Relaxed structures: SrGeO3/SrTiO3 on CaTiO3(001)

Each layer is strained to the substrate's lattice, and an alloy is one ordered cell. In a superlattice, the layers' middles were held while the interfaces relaxed.

Bulk SrGeO3, strained in its (001) plane, started from a⁻a⁻c⁻ tilts (SrGeO3), relaxed in r2SCAN:
{"group": "C2/c", "cell": {"a": 9.308, "b": 5.401, "c": 5.401, "beta": 125.46}, "sites": [["Ge", "4d", 0.25, 0.25, 0.5], ["O", "4e", 0, 0.2414, 0.25], ["O", "8f", 0.2457, 0.4991, 0.2448], ["Sr", "4e", 0, 0.2499, 0.75]]}

A superlattice of the two layers (11 Ge, 72 O, 24 Sr and 13 Ti atoms), relaxed in r2SCAN:
120
Lattice="5.401 0 0 0 5.401 0 0 -0.0013 46.7082" pbc="T T T"
O 0.014 0.002 1.885
Sr 2.7 0.006 1.9
Sr 0 2.706 1.9
O 2.69 2.703 1.92
Ge 5.4 0.003 3.783
O 1.355 1.345 3.797
O 4.059 1.357 3.772
Ge 2.702 2.704 3.794
O 1.343 4.049 3.798
O 4.046 4.061 3.772
Sr 2.701 0.001 5.686
O 5.377 0.001 5.687
Sr 0 2.701 5.686
O 2.724 2.702 5.685
Ge 0 0 7.581
O 1.352 1.349 7.561
O 4.052 1.352 7.602
Ge 2.7 2.701 7.581
O 1.349 4.049 7.561
O 4.049 4.052 7.602
O 0.029 0 9.477
Sr 2.7 0 9.477
Sr 0.001 2.701 9.477
O 2.671 2.701 9.477
Ge 0 0 11.372
O 1.352 1.349 11.393
O 4.052 1.352 11.352
Ge 2.7 2.701 11.372
O 1.349 4.049 11.393
O 4.049 4.052 11.352
Sr 2.701 0 13.268
O 5.372 0 13.268
O 2.73 2.7 13.268
Sr 5.4 2.7 13.268
O 1.344 1.356 15.148
O 1.356 4.057 15.148
Ge 5.4 0 15.164
O 4.045 1.345 15.182
Ge 2.701 2.701 15.164
O 4.056 4.045 15.182
O 0.018 0 17.062
Sr 2.7 0.001 17.06
Sr 0 2.701 17.06
O 2.681 2.701 17.062
Ge 0 0 18.96
O 1.378 1.322 18.973
O 4.078 1.379 18.953
Ge 2.699 2.701 18.96
O 1.321 4.023 18.973
O 4.022 4.079 18.953
Sr 2.7 0 20.843
O 5.391 0 20.845
O 2.708 2.7 20.845
Sr 5.4 2.701 20.843
Ti 5.399 0 22.841
O 3.892 1.192 22.85
O 1.192 1.507 22.842
Ti 2.7 2.701 22.841
O 4.207 3.893 22.85
O 1.506 4.208 22.842
O 0.003 0 24.824
Sr 2.699 -0.001 24.82
O 2.696 2.7 24.824
Sr 5.4 2.7 24.82
Ti -0.001 -0.001 26.815
O 1.521 1.178 26.816
O 4.222 1.521 26.813
Ti 2.7 2.7 26.815
O 1.178 3.879 26.816
O 3.879 4.222 26.813
Sr 2.7 -0.001 28.803
O 5.399 0 28.804
Sr 0 2.7 28.803
O 2.702 2.7 28.804
Ti 0 -0.001 30.795
O 3.879 1.178 30.796
O 1.179 1.521 30.793
Ti 2.7 2.7 30.795
O 4.222 3.879 30.796
O 1.522 4.222 30.793
O 0.002 -0.001 32.784
Sr 2.7 -0.001 32.784
Sr 0 2.7 32.784
O 2.698 2.7 32.784
Ti 0 -0.001 34.773
O 1.522 1.178 34.775
O 4.222 1.521 34.772
Ti 2.7 2.7 34.773
O 1.179 3.878 34.775
O 3.879 4.222 34.772
Sr 2.701 -0.001 36.762
O 5.399 -0.001 36.762
Sr 0 2.7 36.762
O 2.703 2.7 36.762
Ti 2.701 2.702 38.749
Ti 0 0.001 38.753
O 3.88 1.181 38.753
O 1.179 1.522 38.75
O 4.221 3.882 38.753
O 1.521 4.223 38.75
O 0.002 0.003 40.746
Sr 2.7 0.003 40.742
Sr 0 2.703 40.742
O 2.699 2.703 40.736
Ti 0 0.005 42.736
O 1.518 1.186 42.728
O 4.219 1.522 42.724
Ti 2.701 2.705 42.718
O 1.182 3.887 42.728
O 3.883 4.223 42.724
Sr 2.7 0.006 44.727
O 5.396 0.003 44.729
Sr 0 2.706 44.727
O 2.706 2.703 44.703
Ge 0.001 0.004 46.65
O 1.294 1.364 46.648
O 1.362 4.111 46.648
O 4.042 1.297 46.66
Ti 2.701 2.704 46.657
O 4.108 4.044 46.659
